Relaxed structures from a DFT study of the bcc W(110) / 7 Cl atoms per nm² / fcc Cu(111) junction

They can include metastable forms and reference structures, such as a clean host or a free molecule. Learned potentials proposed many of the starting structures, and made any amorphous part.

The stack (Cl7Cu90W70), relaxed in r2SCAN under constraints:
167
Lattice="8.8609 0 0 -2.2152 11.2346 0 0 0 35" pbc="T T F"
W 2.215 0 6.5
W 6.646 0 6.5
W 0 1.605 6.5
W 4.43 1.605 6.5
W 2.215 3.21 6.5
W 6.646 3.21 6.5
W 0 4.815 6.5
W 4.43 4.815 6.5
W 2.215 6.42 6.5
W 6.646 6.42 6.5
W 0 8.025 6.5
W 4.43 8.025 6.5
W 2.215 9.63 6.5
W 6.646 9.63 6.5
W 0 0 8.741
W 4.43 0 8.741
W 2.215 1.605 8.741
W 6.646 1.605 8.741
W 0 3.21 8.741
W 4.43 3.21 8.741
W 2.215 4.815 8.741
W 6.646 4.815 8.741
W 0 6.42 8.741
W 4.43 6.42 8.741
W 2.215 8.025 8.741
W 6.646 8.025 8.741
W 0 9.63 8.741
W 4.43 9.63 8.741
W 2.213 0 10.987
W 0.001 1.606 10.987
W 4.426 1.608 10.981
W 2.21 3.212 10.979
W 6.649 3.211 10.98
W -0.003 4.814 10.983
W 4.434 4.817 10.984
W 2.212 6.421 10.986
W 6.652 6.421 10.991
W 0.002 8.025 10.989
W 4.43 8.025 10.985
W 2.219 9.63 10.986
W 6.644 9.63 10.99
W 4.434 11.233 10.985
W 4.437 0.011 13.21
W 2.217 1.608 13.22
W 6.638 1.612 13.209
W 0 3.199 13.227
W 4.428 3.215 13.194
W 2.217 4.816 13.222
W 6.647 4.825 13.235
W 0.006 6.425 13.243
W 4.424 6.405 13.214
W 2.226 8.021 13.222
W 6.635 8.027 13.227
W -0.001 9.633 13.22
W 4.438 9.636 13.229
W 6.641 11.228 13.248
W 2.247 0.002 15.437
W -0.033 1.611 15.441
W 4.425 1.589 15.416
W 2.203 3.222 15.404
W 6.656 3.182 15.403
W 0.009 4.836 15.439
W 4.421 4.832 15.44
W -0.068 7.998 15.385
W 4.488 8.012 15.412
W 2.179 9.623 15.391
W 6.603 0 15.48
W 6.654 6.421 15.475
W 2.27 6.46 15.491
W 6.694 9.653 15.469
Cl 4.971 9.562 17.235
Cl 1.509 8.137 17.264
Cu 2.144 1.807 17.503
Cu 6.665 1.81 17.543
Cu -0.065 3.247 17.487
Cu 4.362 3.194 17.476
Cu 2.109 4.712 17.494
Cu 6.533 4.67 17.484
Cu 4.491 0.393 17.572
Cu -0.256 6.096 17.604
Cu 4.432 6.143 17.569
Cl -0.916 10.524 17.581
Cl 4.009 7.632 19.353
Cl -1.02 7.907 19.416
Cl 1.998 10.213 19.395
Cu 5.076 2.019 19.545
Cu 2.769 3.266 19.491
Cu 7.242 3.28 19.511
Cu 5.024 4.51 19.524
Cu 0.586 4.571 19.532
Cu 0.601 2.029 19.556
Cu 2.814 5.717 19.647
Cu 7.193 5.748 19.638
Cu 2.88 0.831 19.692
Cl 5.634 10.756 19.897
Cu 6.462 2.025 21.638
Cu 4.237 3.245 21.602
Cu -0.2 3.262 21.614
Cu 2.024 4.506 21.639
Cu 6.457 4.494 21.634
Cu -0.201 8.24 21.641
Cu -0.147 0.798 21.673
Cu 4.273 0.804 21.739
Cu 2.025 2.015 21.654
Cu -0.166 5.723 21.683
Cu 4.264 5.699 21.707
Cu 1.998 6.974 21.715
Cu 6.447 6.964 21.734
Cu 4.22 8.195 21.692
Cu 2.005 9.501 21.698
Cu 6.459 9.479 21.718
Cu -0.179 10.773 21.739
Cu 4.213 10.751 21.729
Cu 1.252 0.765 23.746
Cu 5.704 0.756 23.742
Cu 3.465 2.018 23.744
Cu 7.905 2.011 23.712
Cu 5.685 3.249 23.721
Cu 1.253 3.255 23.713
Cu 3.466 4.48 23.725
Cu 7.898 4.491 23.726
Cu 1.256 5.735 23.744
Cu 5.691 5.733 23.744
Cu -0.945 6.987 23.74
Cu 3.473 6.98 23.744
Cu 1.248 8.246 23.706
Cu 5.686 8.242 23.726
Cu -0.954 9.485 23.72
Cu 3.475 9.484 23.72
Cu 1.266 10.75 23.758
Cu 5.7 10.751 23.753
Cu 2.709 0.762 25.79
Cu 7.139 0.762 25.79
Cu 0.493 2.01 25.79
Cu 4.924 2.01 25.79
Cu 2.709 3.258 25.79
Cu 7.139 3.258 25.79
Cu 0.493 4.507 25.79
Cu 4.924 4.507 25.79
Cu 2.709 5.755 25.79
Cu 7.139 5.755 25.79
Cu 0.493 7.003 25.79
Cu 4.924 7.003 25.79
Cu 2.709 8.252 25.79
Cu 7.139 8.252 25.79
Cu 0.493 9.5 25.79
Cu 4.924 9.5 25.79
Cu -1.722 10.748 25.79
Cu 2.709 10.748 25.79
Cu 4.157 0.762 27.855
Cu 8.587 0.762 27.855
Cu 1.942 2.01 27.855
Cu 6.372 2.01 27.855
Cu -0.273 3.258 27.855
Cu 4.157 3.258 27.855
Cu 1.942 4.507 27.855
Cu 6.372 4.507 27.855
Cu -0.273 5.755 27.855
Cu 4.157 5.755 27.855
Cu 1.942 7.003 27.855
Cu 6.372 7.003 27.855
Cu -0.273 8.252 27.855
Cu 4.157 8.252 27.855
Cu 1.942 9.5 27.855
Cu 6.372 9.5 27.855
Cu -0.273 10.748 27.855
Cu 4.157 10.748 27.855

The stack (Cl7Cu92W70), relaxed in r2SCAN under constraints:
169
Lattice="8.8609 0 0 -2.2152 11.2346 0 0 0 35" pbc="T T F"
W 2.215 0 6.5
W 6.646 0 6.5
W 0 1.605 6.5
W 4.43 1.605 6.5
W 2.215 3.21 6.5
W 6.646 3.21 6.5
W 0 4.815 6.5
W 4.43 4.815 6.5
W 2.215 6.42 6.5
W 6.646 6.42 6.5
W 0 8.025 6.5
W 4.43 8.025 6.5
W 2.215 9.63 6.5
W 6.646 9.63 6.5
W 0 0 8.741
W 4.43 0 8.741
W 2.215 1.605 8.741
W 6.646 1.605 8.741
W 0 3.21 8.741
W 4.43 3.21 8.741
W 2.215 4.815 8.741
W 6.646 4.815 8.741
W 0 6.42 8.741
W 4.43 6.42 8.741
W 2.215 8.025 8.741
W 6.646 8.025 8.741
W 0 9.63 8.741
W 4.43 9.63 8.741
W -0.003 1.606 10.978
W 4.436 1.606 10.981
W 2.214 3.214 10.98
W 6.645 3.212 10.983
W -0.003 4.82 10.99
W 4.429 4.818 10.99
W 2.218 6.42 10.99
W 6.639 6.42 10.994
W -0.005 8.022 10.992
W 4.431 8.021 10.997
W 2.218 9.626 10.984
W 6.644 9.628 10.985
W 0.002 11.232 10.978
W 4.432 11.232 10.98
W 4.441 0.003 13.206
W 2.212 1.603 13.197
W 6.646 1.622 13.227
W -0.003 3.208 13.214
W 4.423 3.207 13.218
W 2.219 4.812 13.235
W 6.629 4.819 13.242
W -0.002 6.424 13.226
W 2.217 8.028 13.236
W 0.002 9.629 13.216
W 4.425 9.629 13.232
W 6.632 11.227 13.209
W 4.425 6.416 13.255
W 6.638 8.016 13.261
W 2.219 0.017 15.378
W -0.004 1.589 15.402
W 4.436 1.619 15.408
W 2.215 3.175 15.442
W 6.647 3.227 15.441
W -0.032 4.806 15.417
W 2.23 9.65 15.443
W 6.64 9.63 15.447
W 6.675 0.001 15.456
W 4.372 4.786 15.479
W 2.134 6.449 15.455
W 6.713 6.402 15.458
W 4.366 8.005 15.489
W -0.016 8.078 15.482
Cl 5.087 6.296 17.263
Cu 0.18 3.097 17.421
Cu 2.19 4.723 17.395
Cu 0.237 6.443 17.445
Cu 8.804 0.037 17.48
Cu 4.424 0.072 17.494
Cu 2.125 1.439 17.508
Cu 6.572 1.523 17.548
Cu 2.127 8.256 17.509
Cu 0.12 9.889 17.51
Cu 4.255 2.884 17.572
Cu 7.206 8.247 17.587
Cu 4.378 9.8 17.553
Cl 7.681 3.118 19.198
Cl 5.596 8.428 19.307
Cu 2.599 0.025 19.564
Cu 7 0.031 19.589
Cu 0.387 1.328 19.57
Cu 4.831 1.265 19.596
Cl 1.973 4.562 19.613
Cl -0.636 6.451 19.56
Cl 2.655 7.535 19.628
Cu 2.566 9.99 19.574
Cu -1.729 10.112 19.593
Cu 2.708 2.441 19.672
Cu 0.324 8.711 19.659
Cl 5.262 5.012 20.047
Cu 3.996 0.04 21.681
Cu 8.42 0.058 21.689
Cu 1.762 1.273 21.717
Cu 6.2 1.258 21.724
Cu -0.432 10.023 21.724
Cu -0.466 2.526 21.754
Cu 3.996 2.475 21.798
Cu 1.738 3.743 21.835
Cu 6.186 3.731 21.806
Cu 6.162 6.305 21.842
Cu -0.472 7.547 21.816
Cu 1.743 8.82 21.814
Cu 6.174 8.808 21.756
Cu 3.971 10.072 21.757
Cu -0.475 5.035 21.86
Cu 3.906 5.017 21.887
Cu 1.733 6.291 21.891
Cu 3.95 7.566 21.869
Cu 2.532 0.035 23.812
Cu 6.975 0.042 23.829
Cu 0.315 1.28 23.814
Cu 4.745 1.267 23.84
Cu 2.518 2.518 23.84
Cu 6.939 2.523 23.813
Cu 0.284 3.769 23.841
Cu 6.923 7.531 23.829
Cu 0.291 8.78 23.843
Cu 4.734 8.797 23.831
Cu -1.902 10.035 23.803
Cu 2.524 10.037 23.835
Cu 4.72 3.761 23.864
Cu 2.505 5.018 23.866
Cu 6.925 5.023 23.858
Cu 0.278 6.284 23.869
Cu 4.712 6.286 23.872
Cu 2.499 7.541 23.87
Cu 1.06 0.025 25.897
Cu 5.49 0.025 25.897
Cu 3.275 1.273 25.897
Cu 7.706 1.273 25.897
Cu 1.06 2.522 25.897
Cu 5.49 2.522 25.897
Cu 3.275 3.77 25.897
Cu 7.706 3.77 25.897
Cu 1.06 5.018 25.897
Cu 5.49 5.018 25.897
Cu -1.155 6.266 25.897
Cu 3.275 6.266 25.897
Cu 1.06 7.515 25.897
Cu 5.49 7.515 25.897
Cu -1.155 8.763 25.897
Cu 3.275 8.763 25.897
Cu 1.06 10.011 25.897
Cu 5.49 10.011 25.897
Cu 4.042 0.025 27.962
Cu 8.473 0.025 27.962
Cu 1.827 1.273 27.962
Cu 6.257 1.273 27.962
Cu -0.388 2.522 27.962
Cu 4.042 2.522 27.962
Cu 1.827 3.77 27.962
Cu 6.257 3.77 27.962
Cu -0.388 5.018 27.962
Cu 4.042 5.018 27.962
Cu 1.827 6.266 27.962
Cu 6.257 6.266 27.962
Cu -0.388 7.515 27.962
Cu 4.042 7.515 27.962
Cu 1.827 8.763 27.962
Cu 6.257 8.763 27.962
Cu -0.388 10.011 27.962
Cu 4.042 10.011 27.962

One of the parted halves (Cl5Cu13W70), relaxed in r2SCAN with the first 28 atoms held:
88
Lattice="8.8609 0 0 -2.2152 11.2346 0 0 0 35" pbc="T T F"
W 2.215 0 6.5
W 6.646 0 6.5
W 0 1.605 6.5
W 4.43 1.605 6.5
W 2.215 3.21 6.5
W 6.646 3.21 6.5
W 0 4.815 6.5
W 4.43 4.815 6.5
W 2.215 6.42 6.5
W 6.646 6.42 6.5
W 0 8.025 6.5
W 4.43 8.025 6.5
W 2.215 9.63 6.5
W 6.646 9.63 6.5
W 0 0 8.741
W 4.43 0 8.741
W 2.215 1.605 8.741
W 6.646 1.605 8.741
W 0 3.21 8.741
W 4.43 3.21 8.741
W 2.215 4.815 8.741
W 6.646 4.815 8.741
W 0 6.42 8.741
W 4.43 6.42 8.741
W 2.215 8.025 8.741
W 6.646 8.025 8.741
W 0 9.63 8.741
W 4.43 9.63 8.741
W 2.216 0.001 10.989
W 6.645 0 10.986
W 0 1.606 10.983
W 4.432 1.607 10.987
W 2.215 3.21 10.983
W 6.649 3.209 10.987
W 0.001 4.815 10.988
W 4.43 4.813 10.989
W 2.216 6.419 10.986
W 6.643 6.419 10.985
W 0.001 8.024 10.98
W 4.428 8.024 10.984
W 2.216 9.631 10.985
W 6.644 9.629 10.985
W 8.849 0.002 13.227
W 2.225 1.607 13.216
W 6.64 1.609 13.221
W 0.015 3.209 13.224
W 4.421 3.204 13.218
W 2.218 4.827 13.242
W 6.641 4.814 13.231
W -0.01 6.42 13.219
W 4.439 6.421 13.226
W 2.201 8.026 13.216
W 6.652 8.024 13.214
W -0.009 9.631 13.217
W 4.436 9.628 13.225
W 2.228 11.221 13.243
W 0.008 1.614 15.388
W 6.639 3.195 15.387
W 0.024 4.795 15.446
W 2.187 6.476 15.416
W 4.442 8.034 15.376
W 2.2 9.57 15.417
W 0.005 11.232 15.399
W 4.418 1.6 15.467
W 2.237 3.217 15.488
W 4.421 4.853 15.473
W 6.65 6.381 15.485
W -0.029 8.012 15.453
W 6.655 9.666 15.475
W 4.411 11.229 15.521
Cu 8.837 0.068 17.477
Cu 2.356 1.59 17.486
Cu 6.552 1.589 17.486
Cu 0.082 3.191 17.468
Cu 4.366 3.253 17.481
Cu 6.624 4.755 17.474
Cu 2.28 4.872 17.457
Cu -0.112 6.369 17.487
Cu 4.566 6.402 17.458
Cu 6.724 8.029 17.47
Cu -0.093 9.648 17.459
Cu 4.562 9.67 17.477
Cu 2.292 11.175 17.453
Cl 0.669 1.62 19.118
Cl 6.064 3.188 19.144
Cl 4.918 8.026 19.073
Cl 1.159 5.697 19.226
Cl 1.209 10.254 19.188

One of the parted halves (Cl2Cu79), relaxed in r2SCAN with the first 36 atoms held:
81
Lattice="8.8609 0 0 -2.2152 11.2346 0 0 0 35" pbc="T T F"
Cu 1.698 0.413 25.877
Cu 6.128 0.413 25.877
Cu 3.913 1.661 25.877
Cu 8.344 1.661 25.877
Cu 1.698 2.91 25.877
Cu 6.128 2.91 25.877
Cu -0.517 4.158 25.877
Cu 3.913 4.158 25.877
Cu 1.698 5.406 25.877
Cu 6.128 5.406 25.877
Cu -0.517 6.655 25.877
Cu 3.913 6.655 25.877
Cu 1.698 7.903 25.877
Cu 6.128 7.903 25.877
Cu -0.517 9.151 25.877
Cu 3.913 9.151 25.877
Cu 1.698 10.399 25.877
Cu 6.128 10.399 25.877
Cu 3.146 0.413 27.942
Cu 7.577 0.413 27.942
Cu 0.931 1.661 27.942
Cu 5.362 1.661 27.942
Cu 3.146 2.91 27.942
Cu 7.577 2.91 27.942
Cu 0.931 4.158 27.942
Cu 5.362 4.158 27.942
Cu 3.146 5.406 27.942
Cu 7.577 5.406 27.942
Cu 0.931 6.655 27.942
Cu 5.362 6.655 27.942
Cu -1.284 7.903 27.942
Cu 3.146 7.903 27.942
Cu 0.931 9.151 27.942
Cu 5.362 9.151 27.942
Cu -1.284 10.399 27.942
Cu 3.146 10.399 27.942
Cl 0.49 0.285 18.008
Cl 5.33 1.612 17.991
Cu 1.844 0.419 19.832
Cu 6.253 0.37 19.806
Cu 4.003 1.61 19.827
Cu 8.462 1.707 19.76
Cu 6.257 2.884 19.784
Cu 6.232 10.384 19.826
Cu -0.488 4.169 19.882
Cu 3.233 2.91 21.738
Cu 5.425 4.169 21.737
Cu 0.984 6.636 21.74
Cu -1.232 7.906 21.743
Cu 5.418 9.126 21.719
Cu 3.227 10.355 21.75
Cu 3.247 0.384 21.769
Cu 7.663 0.38 21.789
Cu 1.055 1.673 21.781
Cu 5.444 1.653 21.816
Cu 7.665 2.906 21.775
Cu 1.037 4.171 21.76
Cu 3.219 5.403 21.772
Cu 7.628 5.439 21.771
Cu 5.42 6.652 21.776
Cu 3.203 7.876 21.777
Cu 1.009 9.127 21.759
Cu -1.174 10.362 21.794
Cu 0.253 0.409 23.831
Cu 4.684 0.399 23.835
Cu 2.475 1.654 23.842
Cu 6.905 1.655 23.835
Cu 0.252 2.903 23.821
Cu 4.679 2.905 23.828
Cu 2.462 4.139 23.809
Cu 6.888 4.149 23.826
Cu 0.234 5.395 23.82
Cu 4.672 5.399 23.817
Cu 2.445 6.642 23.819
Cu 6.883 6.653 23.818
Cu 0.233 7.895 23.803
Cu 4.67 7.905 23.814
Cu 2.458 9.147 23.812
Cu 6.879 9.149 23.822
Cu 0.254 10.394 23.832
Cu 4.676 10.389 23.84

One of the parted halves (Cl4Cu13W70), relaxed in r2SCAN with the first 28 atoms held:
87
Lattice="8.8609 0 0 -2.2152 11.2346 0 0 0 35" pbc="T T F"
W 2.215 0 6.5
W 6.646 0 6.5
W 0 1.605 6.5
W 4.43 1.605 6.5
W 2.215 3.21 6.5
W 6.646 3.21 6.5
W 0 4.815 6.5
W 4.43 4.815 6.5
W 2.215 6.42 6.5
W 6.646 6.42 6.5
W 0 8.025 6.5
W 4.43 8.025 6.5
W 2.215 9.63 6.5
W 6.646 9.63 6.5
W 0 0 8.741
W 4.43 0 8.741
W 2.215 1.605 8.741
W 6.646 1.605 8.741
W 0 3.21 8.741
W 4.43 3.21 8.741
W 2.215 4.815 8.741
W 6.646 4.815 8.741
W 0 6.42 8.741
W 4.43 6.42 8.741
W 2.215 8.025 8.741
W 6.646 8.025 8.741
W 0 9.63 8.741
W 4.43 9.63 8.741
W 2.216 0 10.988
W 6.646 0.001 10.981
W 0.002 1.605 10.984
W 4.431 1.607 10.989
W 2.214 3.211 10.984
W 6.649 3.21 10.987
W 0 4.814 10.99
W 4.43 4.815 10.983
W 2.214 6.418 10.989
W 6.644 6.421 10.986
W -0.001 8.022 10.98
W 4.429 8.024 10.988
W 2.215 9.629 10.98
W 6.645 9.629 10.988
W 8.845 0.001 13.227
W 2.209 1.609 13.219
W 6.656 1.607 13.22
W 0.015 3.209 13.224
W 4.417 3.21 13.214
W 2.228 4.825 13.237
W 6.631 4.815 13.228
W -0.008 6.417 13.229
W 4.435 6.419 13.229
W 2.193 8.027 13.223
W 6.658 8.026 13.222
W 0.003 9.63 13.215
W 4.428 9.628 13.217
W 2.235 11.221 13.229
W 4.438 1.608 15.396
W 6.638 3.212 15.375
W 0.016 4.806 15.394
W 2.188 6.491 15.435
W 4.435 8.035 15.372
W 2.198 9.56 15.44
W 6.637 9.632 15.42
W 0.01 11.216 15.371
W 6.63 0 15.537
W 0.01 1.636 15.474
W 2.247 3.179 15.497
W 4.403 4.845 15.512
W 6.636 6.387 15.481
W -0.028 8.019 15.513
Cu 4.578 0.013 17.419
Cu 8.844 0.058 17.406
Cu 2.352 4.838 17.443
Cu 2.231 1.521 17.478
Cu 6.715 1.624 17.493
Cu 0.178 3.166 17.487
Cu 4.364 3.157 17.474
Cu 6.555 4.775 17.472
Cu -0.075 6.361 17.47
Cu 4.552 6.453 17.463
Cu 6.766 8.04 17.468
Cu -0.059 9.696 17.467
Cu 4.574 9.663 17.481
Cl 6.057 3.183 19.141
Cl 0.691 4.888 19.107
Cl 4.949 8.044 19.104
Cl 0.743 11.163 19.115

One of the parted halves (Cl3Cu79), relaxed in r2SCAN with the first 36 atoms held:
82
Lattice="8.8609 0 0 -2.2152 11.2346 0 0 0 35" pbc="T T F"
Cu 1.698 0.413 25.877
Cu 6.128 0.413 25.877
Cu 3.913 1.661 25.877
Cu 8.344 1.661 25.877
Cu 1.698 2.91 25.877
Cu 6.128 2.91 25.877
Cu -0.517 4.158 25.877
Cu 3.913 4.158 25.877
Cu 1.698 5.406 25.877
Cu 6.128 5.406 25.877
Cu -0.517 6.655 25.877
Cu 3.913 6.655 25.877
Cu 1.698 7.903 25.877
Cu 6.128 7.903 25.877
Cu -0.517 9.151 25.877
Cu 3.913 9.151 25.877
Cu 1.698 10.399 25.877
Cu 6.128 10.399 25.877
Cu 3.146 0.413 27.942
Cu 7.577 0.413 27.942
Cu 0.931 1.661 27.942
Cu 5.362 1.661 27.942
Cu 3.146 2.91 27.942
Cu 7.577 2.91 27.942
Cu 0.931 4.158 27.942
Cu 5.362 4.158 27.942
Cu 3.146 5.406 27.942
Cu 7.577 5.406 27.942
Cu 0.931 6.655 27.942
Cu 5.362 6.655 27.942
Cu -1.284 7.903 27.942
Cu 3.146 7.903 27.942
Cu 0.931 9.151 27.942
Cu 5.362 9.151 27.942
Cu -1.284 10.399 27.942
Cu 3.146 10.399 27.942
Cl 0.539 0.09 18.01
Cl 7.567 3.412 18.02
Cl 4.806 0.483 18.053
Cu 8.435 1.667 19.698
Cu 6.241 0.295 19.772
Cu 1.858 0.393 19.816
Cu 4.024 1.583 19.823
Cu 6.208 2.876 19.795
Cu 6.237 10.337 19.822
Cu -0.392 4.233 19.875
Cu 1.052 1.678 21.738
Cu 3.244 2.905 21.7
Cu 5.429 4.163 21.75
Cu 0.984 6.63 21.732
Cu -1.234 7.905 21.739
Cu 5.414 9.127 21.731
Cu 3.235 0.38 21.793
Cu 7.665 0.392 21.752
Cu 5.465 1.661 21.785
Cu 7.693 2.908 21.78
Cu 1.042 4.172 21.775
Cu 3.226 5.403 21.773
Cu 7.645 5.429 21.789
Cu 5.425 6.648 21.78
Cu 3.204 7.875 21.777
Cu 1.007 9.124 21.765
Cu -1.175 10.363 21.791
Cu 3.223 10.353 21.781
Cu 0.254 0.412 23.823
Cu 4.689 0.407 23.828
Cu 2.473 1.659 23.829
Cu 6.907 1.653 23.83
Cu 0.261 2.895 23.826
Cu 4.679 2.899 23.828
Cu 2.472 4.136 23.805
Cu 6.888 4.146 23.829
Cu 0.245 5.395 23.837
Cu 4.677 5.396 23.819
Cu 2.447 6.638 23.814
Cu 6.887 6.653 23.819
Cu 0.234 7.887 23.8
Cu 4.67 7.903 23.817
Cu 2.458 9.143 23.82
Cu 6.883 9.149 23.819
Cu 0.251 10.39 23.838
Cu 4.684 10.396 23.835

One of the parted halves (Cl6Cu13W70), relaxed in r2SCAN with the first 28 atoms held:
89
Lattice="8.8609 0 0 -2.2152 11.2346 0 0 0 35" pbc="T T F"
W 2.215 0 6.5
W 6.646 0 6.5
W 0 1.605 6.5
W 4.43 1.605 6.5
W 2.215 3.21 6.5
W 6.646 3.21 6.5
W 0 4.815 6.5
W 4.43 4.815 6.5
W 2.215 6.42 6.5
W 6.646 6.42 6.5
W 0 8.025 6.5
W 4.43 8.025 6.5
W 2.215 9.63 6.5
W 6.646 9.63 6.5
W 0 0 8.741
W 4.43 0 8.741
W 2.215 1.605 8.741
W 6.646 1.605 8.741
W 0 3.21 8.741
W 4.43 3.21 8.741
W 2.215 4.815 8.741
W 6.646 4.815 8.741
W 0 6.42 8.741
W 4.43 6.42 8.741
W 2.215 8.025 8.741
W 6.646 8.025 8.741
W 0 9.63 8.741
W 4.43 9.63 8.741
W 2.215 0.001 10.991
W 6.643 0 10.988
W -0.001 1.605 10.985
W 4.431 1.606 10.989
W 2.214 3.208 10.985
W 6.649 3.207 10.986
W 0.002 4.814 10.986
W 4.428 4.813 10.986
W 2.215 6.42 10.983
W 6.644 6.419 10.982
W 0 8.025 10.982
W 4.428 8.025 10.982
W 2.217 9.633 10.986
W 6.644 9.63 10.986
W 8.854 0.002 13.231
W 2.221 1.605 13.227
W 6.64 1.605 13.23
W 0.005 3.211 13.225
W 4.424 3.202 13.216
W 2.215 4.825 13.237
W 6.641 4.818 13.219
W -0.007 6.421 13.214
W 4.437 6.416 13.213
W 2.207 8.025 13.217
W 6.646 8.027 13.213
W -0.007 9.632 13.223
W 4.433 9.631 13.229
W 2.219 11.22 13.248
W 2.205 0.007 15.447
W -0.002 1.609 15.407
W 6.644 3.176 15.424
W 0.015 4.794 15.437
W 4.435 4.836 15.444
W 2.193 6.475 15.412
W -0.017 8.017 15.434
W 4.451 8.042 15.393
W 2.199 9.579 15.427
W 4.414 1.606 15.471
W 2.23 3.223 15.475
W 6.644 6.382 15.461
W 6.649 9.655 15.465
W 4.403 11.231 15.491
Cu 2.278 4.899 17.448
Cu 4.535 6.375 17.438
Cu 0.048 0.052 17.505
Cu 2.327 1.621 17.504
Cu 6.573 1.651 17.544
Cu 0.057 3.209 17.471
Cu 4.385 3.255 17.478
Cu 6.682 4.767 17.473
Cu -0.076 6.389 17.466
Cu 6.741 7.989 17.461
Cu -0.106 9.627 17.469
Cu 4.516 9.582 17.508
Cu 2.198 11.2 17.45
Cl 7.236 0.028 19.137
Cl 5.06 7.83 19.1
Cl 5.93 3.428 19.2
Cl 1.342 6.013 19.158
Cl 1.205 10.207 19.192
Cl 1.062 2.238 19.256

One of the parted halves (ClCu79), relaxed in r2SCAN with the first 36 atoms held:
80
Lattice="8.8609 0 0 -2.2152 11.2346 0 0 0 35" pbc="T T F"
Cu 1.698 0.413 25.877
Cu 6.128 0.413 25.877
Cu 3.913 1.661 25.877
Cu 8.344 1.661 25.877
Cu 1.698 2.91 25.877
Cu 6.128 2.91 25.877
Cu -0.517 4.158 25.877
Cu 3.913 4.158 25.877
Cu 1.698 5.406 25.877
Cu 6.128 5.406 25.877
Cu -0.517 6.655 25.877
Cu 3.913 6.655 25.877
Cu 1.698 7.903 25.877
Cu 6.128 7.903 25.877
Cu -0.517 9.151 25.877
Cu 3.913 9.151 25.877
Cu 1.698 10.399 25.877
Cu 6.128 10.399 25.877
Cu 3.146 0.413 27.942
Cu 7.577 0.413 27.942
Cu 0.931 1.661 27.942
Cu 5.362 1.661 27.942
Cu 3.146 2.91 27.942
Cu 7.577 2.91 27.942
Cu 0.931 4.158 27.942
Cu 5.362 4.158 27.942
Cu 3.146 5.406 27.942
Cu 7.577 5.406 27.942
Cu 0.931 6.655 27.942
Cu 5.362 6.655 27.942
Cu -1.284 7.903 27.942
Cu 3.146 7.903 27.942
Cu 0.931 9.151 27.942
Cu 5.362 9.151 27.942
Cu -1.284 10.399 27.942
Cu 3.146 10.399 27.942
Cl 5.307 1.637 17.973
Cu 6.312 0.379 19.775
Cu 3.994 1.523 19.81
Cu 8.476 1.677 19.816
Cu 6.263 2.869 19.78
Cu 1.757 0.477 19.874
Cu -0.467 4.123 19.884
Cu 6.277 10.462 19.863
Cu 3.238 2.899 21.716
Cu 5.426 4.164 21.734
Cu 0.991 6.633 21.742
Cu -1.225 7.897 21.743
Cu 5.418 9.114 21.726
Cu 3.223 10.355 21.726
Cu 3.254 0.372 21.78
Cu 7.649 0.381 21.806
Cu 5.437 1.644 21.798
Cu 1.049 1.693 21.808
Cu 7.642 2.924 21.802
Cu 1.044 4.175 21.764
Cu 3.226 5.397 21.771
Cu 7.635 5.434 21.759
Cu 5.424 6.646 21.775
Cu 3.211 7.873 21.774
Cu 1.017 9.115 21.762
Cu -1.161 10.349 21.794
Cu 0.256 0.405 23.828
Cu 4.688 0.395 23.835
Cu 2.48 1.651 23.838
Cu 6.902 1.654 23.835
Cu 0.25 2.903 23.829
Cu 4.68 2.902 23.823
Cu 2.467 4.135 23.807
Cu 6.885 4.156 23.837
Cu 0.236 5.393 23.82
Cu 4.674 5.395 23.815
Cu 2.447 6.639 23.816
Cu 6.886 6.65 23.816
Cu 0.236 7.891 23.807
Cu 4.671 7.897 23.818
Cu 2.46 9.143 23.809
Cu 6.881 9.147 23.817
Cu 0.256 10.391 23.833
Cu 4.676 10.384 23.834

One of the parted halves (Cl4Cu12W70), relaxed in r2SCAN with the first 28 atoms held:
86
Lattice="8.8609 0 0 -2.2152 11.2346 0 0 0 35" pbc="T T F"
W 2.215 0 6.5
W 6.646 0 6.5
W 0 1.605 6.5
W 4.43 1.605 6.5
W 2.215 3.21 6.5
W 6.646 3.21 6.5
W 0 4.815 6.5
W 4.43 4.815 6.5
W 2.215 6.42 6.5
W 6.646 6.42 6.5
W 0 8.025 6.5
W 4.43 8.025 6.5
W 2.215 9.63 6.5
W 6.646 9.63 6.5
W 0 0 8.741
W 4.43 0 8.741
W 2.215 1.605 8.741
W 6.646 1.605 8.741
W 0 3.21 8.741
W 4.43 3.21 8.741
W 2.215 4.815 8.741
W 6.646 4.815 8.741
W 0 6.42 8.741
W 4.43 6.42 8.741
W 2.215 8.025 8.741
W 6.646 8.025 8.741
W 0 9.63 8.741
W 4.43 9.63 8.741
W 2.215 0.002 10.988
W 6.644 0.002 10.985
W 0 1.605 10.983
W 4.431 1.605 10.993
W 2.217 3.208 10.985
W 6.646 3.208 10.989
W 0 4.813 10.987
W 4.43 4.815 10.98
W 2.215 6.418 10.987
W 6.645 6.422 10.982
W 0 8.022 10.982
W 4.43 8.026 10.987
W 2.216 9.63 10.98
W 6.646 9.632 10.987
W 8.847 0.002 13.225
W 2.202 1.605 13.225
W 6.659 1.605 13.225
W 0.014 3.208 13.224
W 4.416 3.222 13.228
W 2.226 4.824 13.225
W 6.635 4.813 13.218
W -0.008 6.415 13.223
W 4.442 6.416 13.223
W 2.204 8.029 13.223
W 6.654 8.03 13.223
W 0.011 9.632 13.218
W 4.42 9.621 13.225
W 2.23 11.223 13.227
W 4.431 1.605 15.39
W 6.64 3.247 15.382
W 0.013 4.806 15.382
W 2.196 6.473 15.408
W 4.45 7.972 15.408
W 6.633 9.638 15.382
W 0.007 11.199 15.381
W 6.614 0.035 15.5
W 0 1.605 15.511
W 2.248 3.175 15.499
W 4.41 4.895 15.485
W 6.645 6.424 15.486
W 0.001 8.021 15.486
W 2.236 9.551 15.484
Cu 4.563 0.036 17.427
Cu 4.301 3.173 17.426
Cu 2.214 4.794 17.422
Cu 4.436 9.65 17.423
Cu 8.756 0.06 17.489
Cu 2.204 1.528 17.479
Cu 6.66 1.683 17.478
Cu 0.109 3.152 17.489
Cu 6.455 4.835 17.465
Cu -0.131 6.376 17.454
Cu 6.773 8.068 17.454
Cu 0.187 9.612 17.463
Cl 5.932 3.257 19.121
Cl 0.609 4.893 19.106
Cl 6.041 9.555 19.107
Cl 0.716 11.187 19.121
